Relaxed crystal structures

RuRhSi (Pnma), relaxed in r2SCAN:
{"group": "Pnma", "cell": {"a": 5.249, "b": 4.053, "c": 7.354}, "sites": [["Rh", "4c", 0.0121, 0.25, 0.7071], ["Ru", "4c", 0.168, 0.25, 0.076], ["Si", "4c", 0.7102, 0.25, 0.091]]}

MnRh3Si2 (P21/m), relaxed in r2SCAN:
{"group": "P2_1/m", "cell": {"a": 5.999, "b": 3.812, "c": 7.171, "beta": 88.6}, "sites": [["Mn", "2e", 0.0314, 0.25, 0.6844], ["Rh", "2e", 0.5317, 0.25, 0.8271], ["Rh", "2e", 0.1396, 0.25, 0.0721], ["Rh", "2e", 0.68, 0.25, 0.4387], ["Si", "2e", 0.7387, 0.25, 0.1113], ["Si", "2e", 0.2965, 0.25, 0.3654]]}

MnRhIr2Si2 (P21/m), relaxed in r2SCAN:
{"group": "P2_1/m", "cell": {"a": 6.031, "b": 3.856, "c": 7.177, "beta": 89.81}, "sites": [["Mn", "2e", 0.0326, 0.25, 0.6848], ["Rh", "2e", 0.5323, 0.25, 0.8235], ["Ir", "2e", 0.1426, 0.25, 0.0711], ["Ir", "2e", 0.6834, 0.25, 0.4364], ["Si", "2e", 0.7424, 0.25, 0.1098], ["Si", "2e", 0.2953, 0.25, 0.3685]]}

MnIr3Si2 (P21/m), relaxed in r2SCAN:
{"group": "P2_1/m", "cell": {"a": 5.747, "b": 3.926, "c": 7.317, "beta": 90.55}, "sites": [["Mn", "2e", 0.0331, 0.25, 0.6956], ["Ir", "2e", 0.5279, 0.25, 0.8039], ["Ir", "2e", 0.1551, 0.25, 0.0728], ["Ir", "2e", 0.6892, 0.25, 0.4331], ["Si", "2e", 0.733, 0.25, 0.1034], ["Si", "2e", 0.2795, 0.25, 0.3787]]}

MnRhIr2Si2 (Pmn21), relaxed in r2SCAN:
{"group": "Pmn2_1", "cell": {"a": 3.843, "b": 6.112, "c": 7.094}, "sites": [["Mn", "2a", 0, 0.7728, 0.688], ["Rh", "2a", 0, 0.2917, 0.8376], ["Ir", "2a", 0, 0.9122, 0.073], ["Ir", "2a", 0, 0.3928, 0.44], ["Si", "2a", 0, 0.5269, 0.1294], ["Si", "2a", 0, 0.0016, 0.3886]]}

MnRhIr2Si2 (Pm), relaxed in r2SCAN:
{"group": "Pm", "cell": {"a": 5.969, "b": 3.867, "c": 7.195, "beta": 89.83}, "sites": [["Mn", "1a", 0.033, 0, 0.69], ["Ir", "1a", 0.5378, 0, 0.8227], ["Ir", "1a", 0.1489, 0, 0.0732], ["Ir", "1a", 0.6851, 0, 0.4395], ["Si", "1a", 0.747, 0, 0.1123], ["Si", "1a", 0.2929, 0, 0.3736], ["Mn", "1b", 0.9674, 0.5, 0.3164], ["Rh", "1b", 0.4733, 0.5, 0.1859], ["Rh", "1b", 0.8586, 0.5, 0.9314], ["Ir", "1b", 0.3129, 0.5, 0.5689], ["Si", "1b", 0.2652, 0.5, 0.8969], ["Si", "1b", 0.7065, 0.5, 0.6344]]}

MnCoIr2Si2 (P21/m), relaxed in r2SCAN:
{"group": "P2_1/m", "cell": {"a": 5.923, "b": 3.842, "c": 7.118, "beta": 88.27}, "sites": [["Mn", "2e", 0.0382, 0.25, 0.6888], ["Co", "2e", 0.5361, 0.25, 0.8159], ["Ir", "2e", 0.1529, 0.25, 0.0646], ["Ir", "2e", 0.6745, 0.25, 0.442], ["Si", "2e", 0.7336, 0.25, 0.1082], ["Si", "2e", 0.2881, 0.25, 0.3647]]}
